Relaxed point defects in NiSi (P213)

Each is one defect in a periodic cell, named by the atoms that it adds and removes. Nearby atoms may have rearranged, and its site needn't be the most stable one. Unless it was free, the lattice is the bulk crystal's, which may come from another functional.

Se in place of one Ni atom (Ni35SeSi36), relaxed in r2SCAN:
72
Lattice="0 -4.4644 -8.9289 -8.9289 0 4.4644 -4.4644 8.9289 0" pbc="T T T"
Si -2.607 -2.66 -7.169
Ni -4.902 -1.788 -7.131
Ni -4.961 2.567 -6.945
Si -4.806 -4.003 -6.252
Ni -2.68 -0.439 -6.266
Ni -7.142 -0.455 -6.212
Si -4.906 0.393 -6.196
Ni -7.063 4.045 -6.228
Si -4.808 4.929 -6.216
Ni -1.77 -2.672 -4.9
Ni -6.199 -2.64 -4.918
Si -4.012 -1.791 -4.892
Ni -10.664 1.86 -4.888
Si -8.46 2.717 -4.888
Si -4.004 2.682 -4.851
Si -8.47 -1.736 -4.814
Ni -6.227 1.801 -4.841
Se -8.858 -4.373 -4.411
Si -1.815 -0.461 -4.086
Si -6.246 -0.406 -4.007
Si -10.717 -0.338 -4.011
Ni -8.459 0.52 -4
Ni -3.992 0.462 -3.999
Si -6.22 4.042 -4.018
Si -10.65 4.109 -3.998
Ni -8.409 4.925 -4.005
Ni -3.982 4.92 -3.965
Si -7.173 -2.712 -2.718
Ni -4.911 -1.769 -2.677
Si -11.613 1.856 -2.672
Si -2.701 1.881 -2.668
Ni -4.929 2.682 -2.655
Si -7.127 6.263 -2.655
Ni -4.927 7.11 -2.726
Ni -9.388 -1.727 -2.645
Si -7.115 1.809 -2.635
Ni -9.339 2.693 -2.648
Ni -2.763 -0.451 -1.844
Ni -7.141 -0.446 -1.767
Si -4.921 0.447 -1.809
Si -9.35 0.457 -1.797
Ni -7.138 4.013 -1.756
Ni -2.685 4.117 -1.772
Si -9.326 4.901 -1.787
Si -4.934 4.864 -1.797
Ni -11.558 4.012 -1.746
Si -3.968 6.852 -0.597
Ni -10.701 1.779 -0.451
Ni -1.874 2.042 -0.52
Ni -10.701 6.249 -0.477
Si -8.53 7.1 -0.467
Si -8.477 -1.8 -0.424
Ni -6.245 1.778 -0.428
Si -8.48 2.672 -0.408
Si -4.063 2.718 -0.43
Ni -6.3 6.163 -0.434
Si -6.212 -0.444 0.405
Ni -8.44 0.448 0.427
Ni -4.019 0.503 0.418
Si -10.707 4.039 0.442
Si -6.294 3.994 0.483
Ni -8.486 4.912 0.494
Ni -4.059 4.892 0.519
Si -6.536 8.299 0.48
Ni -9.35 2.722 1.804
Si -11.522 6.293 1.763
Ni -9.28 7.152 1.779
Si -7.125 1.757 1.858
Si -7.112 6.218 1.871
Si -9.576 0.508 2.377
Ni -11.355 8.421 2.595
Si -9.355 4.917 2.709

Se in place of one Si atom (Ni36SeSi35), relaxed in r2SCAN:
72
Lattice="0 -4.4644 -8.9289 -8.9289 0 4.4644 -4.4644 8.9289 0" pbc="T T T"
Ni -4.905 2.67 -7.16
Si -2.678 -2.677 -7.114
Si -4.903 -4.026 -6.262
Si -4.89 0.445 -6.265
Si -4.94 4.849 -6.265
Ni -2.696 -0.451 -6.228
Ni -7.135 -0.436 -6.234
Ni -7.173 3.999 -6.239
Ni -6.259 -2.669 -4.997
Ni -1.758 -2.669 -4.917
Si -8.535 -1.803 -4.944
Si -4.034 -1.809 -4.906
Ni -10.706 1.75 -4.918
Ni -6.239 1.809 -4.925
Si -8.502 2.662 -4.879
Si -4.025 2.667 -4.896
Ni -8.561 -4.102 -4.095
Si -10.731 3.988 -4.081
Si -10.728 -0.44 -4.024
Si -6.224 -0.377 -4.032
Si -1.801 -0.426 -4.023
Ni -8.466 0.437 -4.012
Ni -3.998 0.478 -4.016
Si -6.255 4.05 -4.041
Ni -8.489 4.914 -4.007
Ni -4.006 4.917 -4.022
Ni -9.462 -1.796 -2.673
Ni -4.772 -1.732 -2.697
Si -11.578 1.778 -2.678
Si -7.129 1.829 -2.681
Si -2.66 1.801 -2.662
Ni -9.376 2.705 -2.676
Ni -4.908 2.692 -2.687
Si -7.104 6.252 -2.677
Ni -4.926 7.146 -2.674
Se -7.098 -2.638 -2.629
Ni -2.671 -0.445 -1.774
Si -9.372 0.431 -1.809
Si -4.891 0.437 -1.792
Ni -11.603 3.922 -1.796
Ni -7.114 4.012 -1.787
Ni -2.679 4.002 -1.776
Si -9.307 4.901 -1.759
Si -4.877 4.898 -1.8
Ni -7.161 -0.3 -1.727
Ni -10.695 1.767 -0.453
Ni -6.25 6.229 -0.461
Si -4.028 7.1 -0.451
Si -8.488 -1.762 -0.383
Ni -6.223 1.814 -0.45
Ni -1.791 1.77 -0.443
Si -8.481 2.67 -0.439
Si -4.021 2.664 -0.431
Si -8.495 7.141 -0.419
Ni -10.655 6.237 -0.296
Si -6.25 -0.418 0.439
Si -10.733 4.021 0.422
Si -6.26 4.035 0.436
Si -6.29 8.469 0.436
Ni -8.479 0.474 0.465
Ni -4.009 0.46 0.459
Ni -8.455 4.916 0.471
Ni -4.015 4.909 0.454
Si -7.133 1.822 1.783
Ni -9.388 2.696 1.755
Ni -4.907 2.698 1.773
Si -11.605 6.258 1.832
Si -7.124 6.268 1.798
Ni -9.376 7.153 1.818
Si -9.383 0.441 2.641
Ni -7.163 -0.437 2.667
Si -9.352 4.889 2.672
